Relaxed structures from a DFT study of BuSH adsorbed on α-quartz SiO2(0001) with 9.7 geminal silanols per nm²

They can include metastable forms and reference structures, such as a clean host or a free molecule. Learned potentials proposed many of the starting structures, and made any amorphous part.

A slab (C4H38O84SSi35), relaxed in r2SCAN+rVV10 with the first 56 atoms held:
162
Lattice="12.8783 0 0 -6.4392 11.153 0 0 0 30" pbc="T T F"
O 4.898 0.035 5
H 0.004 0.703 5.009
O 0.299 1.628 5
H 8.283 2.296 5.009
O 8.578 3.221 5
H 3.683 3.89 5.009
O 3.978 4.815 5
H -0.916 5.483 5.009
O -0.621 6.408 5
H 7.363 7.076 5.009
O 7.658 8.001 5
H 2.764 8.669 5.009
O 3.058 9.595 5
H -1.836 10.263 5.009
H 6.634 0.006 5.192
H 2.035 1.599 5.192
H 10.314 3.192 5.192
H 5.714 4.786 5.192
H 1.115 6.379 5.192
H -3.485 7.972 5.192
H 4.794 9.565 5.192
O 7.541 0.274 5.441
O 2.942 1.867 5.441
O -1.658 3.46 5.441
O 6.621 5.053 5.441
O 2.022 6.647 5.441
O -2.578 8.24 5.441
O 5.701 9.833 5.441
Si 4.106 0.968 6.098
Si -0.493 2.562 6.098
Si 7.786 4.155 6.098
Si 3.187 5.748 6.098
Si -1.413 7.341 6.098
Si 6.866 8.935 6.098
Si 2.267 10.528 6.098
O 9.677 0.513 6.697
O 5.077 2.107 6.697
O 0.478 3.7 6.697
O 8.757 5.293 6.697
O 4.157 6.887 6.697
O -0.442 8.48 6.697
O -5.042 10.073 6.697
O -0.869 1.538 7.291
O 7.41 3.131 7.291
O 2.81 4.724 7.291
O -1.789 6.317 7.291
O 6.49 7.911 7.291
O 1.891 9.504 7.291
O -2.709 11.097 7.291
Si 10.744 0.739 7.89
Si 6.144 2.333 7.89
Si 1.545 3.926 7.89
Si -3.054 5.519 7.89
Si 5.224 7.113 7.89
Si 0.625 8.706 7.89
Si -3.974 10.299 7.89
O 6.611 0.913 8.485
O 2.026 2.511 8.492
O 10.322 4.097 8.46
O 5.687 5.693 8.495
O 1.102 7.295 8.504
O -3.511 8.873 8.48
O 4.778 10.472 8.483
O 10.053 1.569 9.087
O 5.466 3.166 9.098
O 0.861 4.764 9.089
O 9.145 6.345 9.098
O 4.544 7.947 9.095
O -0.062 9.55 9.091
O -4.638 11.139 9.101
Si 1.759 1.481 9.708
Si 10.017 3.07 9.667
Si 5.412 4.658 9.706
Si 0.825 6.252 9.709
Si -3.781 7.843 9.695
Si 4.505 9.441 9.695
Si -0.095 11.043 9.706
O 8.551 3.312 10.29
O 4.913 0.124 10.418
O 0.297 1.687 10.367
O 3.957 4.849 10.379
O -0.633 6.461 10.373
O 7.641 8.04 10.364
O 3.054 9.647 10.374
O 7.501 0.129 10.811
O 2.893 1.724 10.837
O -1.747 3.285 10.814
O 6.545 4.895 10.838
O 1.96 6.467 10.842
O -2.64 8.087 10.812
O 5.648 9.679 10.813
Si 7.871 4.212 11.445
Si 4.188 1.055 11.53
Si -0.433 2.624 11.465
Si 3.247 5.763 11.512
Si -1.342 7.405 11.478
Si 6.94 8.985 11.475
Si 2.351 10.594 11.481
O 9.864 0.53 11.988
O 0.6 3.759 11.95
O 8.933 5.311 11.961
O 4.324 6.846 12.031
O -0.272 8.504 11.977
O -4.855 10.067 11.974
O 5.235 2.149 12.086
O 7.491 3.316 12.728
O 3.711 0.205 12.82
O -0.854 1.79 12.787
O 2.788 4.913 12.809
O -1.798 6.582 12.793
O 6.479 8.162 12.786
O 1.893 9.767 12.792
Si 10.78 0.882 13.278
Si 6.247 2.467 13.317
Si 1.483 4.074 13.275
Si -3.049 5.67 13.264
Si 5.25 7.242 13.299
Si 0.644 8.855 13.267
Si -3.966 10.427 13.282
O 6.949 1.183 14.005
O -2.306 4.424 13.982
O 6.025 6.03 14.034
O 1.382 7.603 13.971
O -3.212 9.183 13.992
O 5.081 10.777 13.98
H 1.652 1.891 14.083
O 2.028 2.791 14.067
H 0.963 6.727 14.127
H 6.53 0.311 14.162
H 10.171 3.552 14.169
O 0.583 5.062 14.231
H 5.683 5.127 14.218
H -3.62 8.313 14.176
H 4.667 9.912 14.171
O 1.508 0.132 14.287
H 8.913 1.562 14.305
O 9.865 1.771 14.302
H -0.369 4.858 14.251
H 7.941 6.37 14.259
O 8.898 6.56 14.27
H 3.365 7.964 14.266
O 4.321 8.145 14.302
H -1.235 9.554 14.272
O -0.28 9.745 14.284
H -5.88 11.059 14.264
O 5.517 3.441 14.395
H 5.05 3.055 15.177
H 3.53 4.742 15.721
H 2.907 2.232 16.162
H 2.07 6.649 16.206
H 1.321 4.262 16.735
C 3.45 4.462 16.775
H -0.312 6.169 16.793
S 3.9 2.701 16.938
C 1.806 6.306 17.211
C 2.074 4.807 17.313
H 4.233 4.998 17.316
H 0.19 7.742 17.416
C 0.356 6.667 17.499
H 2.471 6.841 17.899
H 1.985 4.473 18.351
H 0.063 6.359 18.505

A slab (C4H38O84SSi35), relaxed in r2SCAN+rVV10 with the first 56 atoms held:
162
Lattice="12.8783 0 0 -6.4392 11.153 0 0 0 30" pbc="T T F"
O 4.898 0.035 5
H 0.004 0.703 5.009
O 0.299 1.628 5
H 8.283 2.296 5.009
O 8.578 3.221 5
H 3.683 3.89 5.009
O 3.978 4.815 5
H -0.916 5.483 5.009
O -0.621 6.408 5
H 7.363 7.076 5.009
O 7.658 8.001 5
H 2.764 8.669 5.009
O 3.058 9.595 5
H -1.836 10.263 5.009
H 6.634 0.006 5.192
H 2.035 1.599 5.192
H 10.314 3.192 5.192
H 5.714 4.786 5.192
H 1.115 6.379 5.192
H -3.485 7.972 5.192
H 4.794 9.565 5.192
O 7.541 0.274 5.441
O 2.942 1.867 5.441
O -1.658 3.46 5.441
O 6.621 5.053 5.441
O 2.022 6.647 5.441
O -2.578 8.24 5.441
O 5.701 9.833 5.441
Si 4.106 0.968 6.098
Si -0.493 2.562 6.098
Si 7.786 4.155 6.098
Si 3.187 5.748 6.098
Si -1.413 7.341 6.098
Si 6.866 8.935 6.098
Si 2.267 10.528 6.098
O 9.677 0.513 6.697
O 5.077 2.107 6.697
O 0.478 3.7 6.697
O 8.757 5.293 6.697
O 4.157 6.887 6.697
O -0.442 8.48 6.697
O -5.042 10.073 6.697
O -0.869 1.538 7.291
O 7.41 3.131 7.291
O 2.81 4.724 7.291
O -1.789 6.317 7.291
O 6.49 7.911 7.291
O 1.891 9.504 7.291
O -2.709 11.097 7.291
Si 10.744 0.739 7.89
Si 6.144 2.333 7.89
Si 1.545 3.926 7.89
Si -3.054 5.519 7.89
Si 5.224 7.113 7.89
Si 0.625 8.706 7.89
Si -3.974 10.299 7.89
O 6.618 0.913 8.484
O 2.018 2.507 8.486
O 10.298 4.099 8.485
O 5.696 5.693 8.485
O 1.096 7.287 8.49
O -3.502 8.879 8.485
O 4.779 10.47 8.478
O 10.067 1.572 9.096
O 5.467 3.167 9.097
O 0.866 4.761 9.095
O 9.144 6.354 9.094
O 4.541 7.945 9.093
O -0.054 9.543 9.095
O -4.65 11.136 9.096
Si 1.752 1.477 9.702
Si 10.027 3.067 9.698
Si 5.427 4.662 9.7
Si 0.826 6.254 9.703
Si -3.774 7.848 9.699
Si 4.5 9.441 9.691
Si -0.093 11.037 9.7
O 4.896 0.098 10.378
O 0.299 1.685 10.378
O 8.573 3.274 10.37
O 3.975 4.867 10.377
O -0.626 6.461 10.382
O 7.65 8.057 10.371
O 3.046 9.654 10.359
O 7.487 0.122 10.82
O 2.894 1.718 10.82
O -1.711 3.303 10.819
O 6.571 4.899 10.818
O 1.97 6.488 10.822
O -2.633 8.082 10.82
O 5.637 9.676 10.815
Si 4.187 1.032 11.493
Si -0.411 2.625 11.486
Si 7.869 4.216 11.48
Si 3.268 5.805 11.488
Si -1.336 7.403 11.489
Si 6.94 9.002 11.475
Si 2.348 10.591 11.477
O 9.86 0.53 11.982
O 5.254 2.12 12.017
O 0.653 3.723 11.994
O 8.944 5.308 11.981
O 4.339 6.9 11.992
O -0.266 8.499 11.991
O -4.88 10.11 11.97
O 3.727 0.189 12.791
O -0.861 1.795 12.799
O 7.424 3.39 12.795
O 2.82 4.975 12.801
O -1.785 6.576 12.804
O 6.498 8.175 12.793
O 1.91 9.751 12.786
Si 10.766 0.888 13.279
Si 6.179 2.486 13.298
Si 1.569 4.072 13.287
Si -3.033 5.664 13.283
Si 5.253 7.264 13.281
Si 0.657 8.853 13.276
Si -3.962 10.437 13.268
O 6.934 1.24 14.004
O 2.295 2.816 14
O -2.294 4.417 14.001
O 6 6.02 13.995
O 1.396 7.601 13.988
O -3.24 9.163 13.951
O 5.067 10.791 13.993
H -3.657 8.297 14.132
H 6.502 0.395 14.238
H 1.878 1.955 14.191
H 10.176 3.546 14.181
H 5.597 5.147 14.182
H 0.992 6.727 14.167
H 4.66 9.921 14.175
O 1.549 0.16 14.297
H 8.882 1.588 14.271
O 9.838 1.782 14.287
O 5.281 3.407 14.308
H -0.303 4.789 14.295
O 0.651 4.981 14.294
H 7.95 6.354 14.264
O 8.905 6.551 14.287
H 3.372 7.964 14.276
O 4.326 8.16 14.291
H -1.2 9.602 14.318
O -0.241 9.761 14.294
H -5.847 11.129 14.262
H 4.343 3.169 14.389
H -0.674 7.344 15.982
H -2.551 8.949 16.351
H -3.396 11.129 16.404
S 4.177 0.69 16.465
H -2.122 6.503 16.549
C -1.358 7.23 16.828
H -0.182 9.689 16.799
C -1.974 8.572 17.2
C -0.928 9.607 17.593
H -0.78 6.812 17.656
C -1.496 10.988 17.89
H -2.686 8.441 18.024
H 5.736 0.516 18.205
H -0.399 9.264 18.491
H -2.232 10.956 18.695

A slab (C4H38O84SSi35), relaxed in r2SCAN+rVV10 with the first 56 atoms held:
162
Lattice="12.8783 0 0 -6.4392 11.153 0 0 0 30" pbc="T T F"
O 4.898 0.035 5
H 0.004 0.703 5.009
O 0.299 1.628 5
H 8.283 2.296 5.009
O 8.578 3.221 5
H 3.683 3.89 5.009
O 3.978 4.815 5
H -0.916 5.483 5.009
O -0.621 6.408 5
H 7.363 7.076 5.009
O 7.658 8.001 5
H 2.764 8.669 5.009
O 3.058 9.595 5
H -1.836 10.263 5.009
H 6.634 0.006 5.192
H 2.035 1.599 5.192
H 10.314 3.192 5.192
H 5.714 4.786 5.192
H 1.115 6.379 5.192
H -3.485 7.972 5.192
H 4.794 9.565 5.192
O 7.541 0.274 5.441
O 2.942 1.867 5.441
O -1.658 3.46 5.441
O 6.621 5.053 5.441
O 2.022 6.647 5.441
O -2.578 8.24 5.441
O 5.701 9.833 5.441
Si 4.106 0.968 6.098
Si -0.493 2.562 6.098
Si 7.786 4.155 6.098
Si 3.187 5.748 6.098
Si -1.413 7.341 6.098
Si 6.866 8.935 6.098
Si 2.267 10.528 6.098
O 9.677 0.513 6.697
O 5.077 2.107 6.697
O 0.478 3.7 6.697
O 8.757 5.293 6.697
O 4.157 6.887 6.697
O -0.442 8.48 6.697
O -5.042 10.073 6.697
O -0.869 1.538 7.291
O 7.41 3.131 7.291
O 2.81 4.724 7.291
O -1.789 6.317 7.291
O 6.49 7.911 7.291
O 1.891 9.504 7.291
O -2.709 11.097 7.291
Si 10.744 0.739 7.89
Si 6.144 2.333 7.89
Si 1.545 3.926 7.89
Si -3.054 5.519 7.89
Si 5.224 7.113 7.89
Si 0.625 8.706 7.89
Si -3.974 10.299 7.89
O 6.608 0.913 8.488
O 2.025 2.51 8.49
O 10.322 4.096 8.46
O 5.69 5.694 8.495
O 1.101 7.295 8.505
O -3.509 8.875 8.482
O 4.777 10.47 8.476
O 10.056 1.568 9.089
O 5.465 3.167 9.097
O 0.864 4.763 9.091
O 9.148 6.345 9.099
O 4.542 7.946 9.094
O -0.063 9.551 9.091
O -4.64 11.14 9.1
Si 1.758 1.482 9.708
Si 10.018 3.07 9.668
Si 5.412 4.659 9.705
Si 0.827 6.25 9.71
Si -3.777 7.842 9.695
Si 4.504 9.441 9.69
Si -0.096 11.042 9.709
O 8.552 3.312 10.29
O 4.914 0.122 10.428
O 0.3 1.693 10.374
O 3.957 4.854 10.376
O -0.636 6.452 10.369
O 7.642 8.036 10.36
O 3.055 9.649 10.371
O 7.5 0.128 10.813
O 2.895 1.725 10.835
O -1.745 3.288 10.814
O 6.543 4.891 10.84
O 1.959 6.469 10.844
O -2.634 8.085 10.813
O 5.651 9.685 10.801
Si 7.869 4.209 11.447
Si 4.186 1.058 11.534
Si -0.432 2.63 11.471
Si 3.249 5.765 11.512
Si -1.339 7.395 11.477
Si 6.941 8.988 11.463
Si 2.353 10.594 11.478
O 9.862 0.532 11.987
O 0.596 3.765 11.964
O 8.928 5.31 11.963
O 4.324 6.85 12.03
O -0.255 8.48 11.975
O -4.849 10.07 11.953
O 5.23 2.153 12.093
O 7.491 3.307 12.727
O 3.702 0.211 12.826
O -0.858 1.793 12.789
O 2.792 4.911 12.805
O -1.8 6.577 12.792
O 6.478 8.178 12.78
O 1.898 9.765 12.789
Si 10.776 0.884 13.278
Si 6.234 2.484 13.327
Si 1.489 4.078 13.284
Si -3.055 5.67 13.266
Si 5.253 7.253 13.295
Si 0.651 8.852 13.266
Si -3.977 10.427 13.271
O 6.912 1.201 14.045
O -2.319 4.424 13.99
O 6.038 6.045 14.026
O 1.383 7.625 14.016
O -3.217 9.186 13.982
O 5.078 10.778 13.978
H 6.509 0.312 14.137
H 1.643 1.895 14.097
O 2.035 2.787 14.066
H 10.157 3.553 14.175
O 0.603 5.069 14.248
H 5.689 5.145 14.221
H 0.979 6.74 14.168
H -3.621 8.312 14.163
H -1.251 9.572 14.205
O -0.296 9.765 14.246
H 4.668 9.909 14.165
H -5.905 11.047 14.24
O 1.485 0.116 14.277
H 8.906 1.561 14.305
O 9.857 1.767 14.304
H -0.348 4.865 14.285
H 7.938 6.383 14.256
O 8.896 6.573 14.265
H 3.373 7.966 14.285
O 4.327 8.16 14.296
O 5.508 3.476 14.387
H 5.055 3.114 15.19
H 3.862 0.447 15.646
H 2.89 2.769 16.18
H -1.727 9.285 16.452
H 6.058 0.316 16.69
C 3.939 0.674 16.71
S 3.98 2.49 16.92
H 0.704 9.212 17.011
H 3.042 0.299 17.204
C 5.191 0.051 17.305
C -1.37 9.686 17.405
C -0.052 9.022 17.777
H -0.163 7.942 17.876
H -2.139 9.439 18.145
H 5.377 0.466 18.302
H 0.329 9.408 18.726

A slab (C4H38O84SSi35), relaxed in r2SCAN+rVV10 with the first 56 atoms held:
162
Lattice="12.8783 0 0 -6.4392 11.153 0 0 0 30" pbc="T T F"
O 4.898 0.035 5
H 0.004 0.703 5.009
O 0.299 1.628 5
H 8.283 2.296 5.009
O 8.578 3.221 5
H 3.683 3.89 5.009
O 3.978 4.815 5
H -0.916 5.483 5.009
O -0.621 6.408 5
H 7.363 7.076 5.009
O 7.658 8.001 5
H 2.764 8.669 5.009
O 3.058 9.595 5
H -1.836 10.263 5.009
H 6.634 0.006 5.192
H 2.035 1.599 5.192
H 10.314 3.192 5.192
H 5.714 4.786 5.192
H 1.115 6.379 5.192
H -3.485 7.972 5.192
H 4.794 9.565 5.192
O 7.541 0.274 5.441
O 2.942 1.867 5.441
O -1.658 3.46 5.441
O 6.621 5.053 5.441
O 2.022 6.647 5.441
O -2.578 8.24 5.441
O 5.701 9.833 5.441
Si 4.106 0.968 6.098
Si -0.493 2.562 6.098
Si 7.786 4.155 6.098
Si 3.187 5.748 6.098
Si -1.413 7.341 6.098
Si 6.866 8.935 6.098
Si 2.267 10.528 6.098
O 9.677 0.513 6.697
O 5.077 2.107 6.697
O 0.478 3.7 6.697
O 8.757 5.293 6.697
O 4.157 6.887 6.697
O -0.442 8.48 6.697
O -5.042 10.073 6.697
O -0.869 1.538 7.291
O 7.41 3.131 7.291
O 2.81 4.724 7.291
O -1.789 6.317 7.291
O 6.49 7.911 7.291
O 1.891 9.504 7.291
O -2.709 11.097 7.291
Si 10.744 0.739 7.89
Si 6.144 2.333 7.89
Si 1.545 3.926 7.89
Si -3.054 5.519 7.89
Si 5.224 7.113 7.89
Si 0.625 8.706 7.89
Si -3.974 10.299 7.89
O 6.612 0.915 8.49
O 2.027 2.51 8.488
O 10.314 4.097 8.467
O 5.692 5.693 8.491
O 1.098 7.293 8.502
O -3.505 8.877 8.484
O 4.778 10.47 8.478
O 10.055 1.568 9.089
O 5.465 3.167 9.097
O 0.865 4.761 9.091
O 9.145 6.348 9.097
O 4.542 7.945 9.094
O -0.06 9.552 9.092
O -4.642 11.14 9.099
Si 1.758 1.482 9.706
Si 10.015 3.068 9.675
Si 5.414 4.66 9.703
Si 0.824 6.25 9.707
Si -3.776 7.844 9.696
Si 4.502 9.44 9.69
Si -0.092 11.043 9.71
O 8.55 3.301 10.307
O 4.917 0.124 10.426
O 0.301 1.699 10.372
O 3.958 4.859 10.372
O -0.639 6.447 10.364
O 7.644 8.044 10.363
O 3.051 9.646 10.365
O 7.502 0.126 10.819
O 2.896 1.724 10.832
O -1.747 3.285 10.819
O 6.547 4.896 10.833
O 1.958 6.475 10.839
O -2.634 8.082 10.816
O 5.643 9.679 10.809
Si 4.186 1.058 11.533
Si -0.429 2.635 11.473
Si 7.867 4.213 11.452
Si 3.251 5.774 11.505
Si -1.339 7.388 11.477
Si 6.938 8.989 11.468
Si 2.355 10.587 11.48
O 9.871 0.519 11.99
O 0.592 3.776 11.964
O 8.934 5.309 11.962
O 4.324 6.862 12.021
O -0.25 8.469 11.971
O -4.864 10.084 11.96
O 5.227 2.156 12.09
O 7.475 3.334 12.745
O 3.708 0.204 12.822
O -0.849 1.79 12.789
O 2.795 4.925 12.801
O -1.793 6.569 12.794
O 6.485 8.168 12.783
O 1.903 9.752 12.788
Si 10.788 0.877 13.278
Si 6.23 2.482 13.326
Si 1.502 4.077 13.278
Si -3.047 5.66 13.266
Si 5.253 7.248 13.292
Si 0.653 8.842 13.263
Si -3.966 10.415 13.267
O -3.198 9.156 13.938
O 6.929 1.188 14.007
O 2.085 2.773 14.007
O -2.314 4.412 13.987
O 6.028 6.03 14.015
O 1.376 7.617 14.025
O 5.091 10.775 13.984
H 6.52 0.301 14.093
H 1.639 1.916 14.106
H -3.61 8.29 14.14
H 10.162 3.541 14.171
H 5.662 5.144 14.235
H 0.979 6.731 14.177
H -1.251 9.564 14.192
O -0.298 9.763 14.233
H 4.677 9.908 14.17
O 1.523 0.085 14.313
H 8.91 1.555 14.287
O 9.862 1.76 14.299
H -0.336 4.846 14.292
O 0.615 5.047 14.262
H 7.946 6.37 14.261
O 8.904 6.56 14.27
H 3.377 7.962 14.29
O 4.331 8.155 14.298
H -5.868 11.024 14.293
O 5.499 3.442 14.416
H 4.946 3.023 15.118
H 3.265 1.19 15.773
H -1.674 7.737 16.199
H -2.334 10.131 16.179
H 5.982 0.634 16.394
S 3.941 1.888 16.701
H 0.037 9.433 16.848
C 5.162 0.59 17.112
C -1.386 7.873 17.245
C -1.882 10.351 17.152
H -0.643 7.113 17.488
C -0.845 9.278 17.476
H -2.273 7.683 17.853
H -2.7 10.321 17.878
H 5.56 0.877 18.088
H -0.516 9.39 18.514
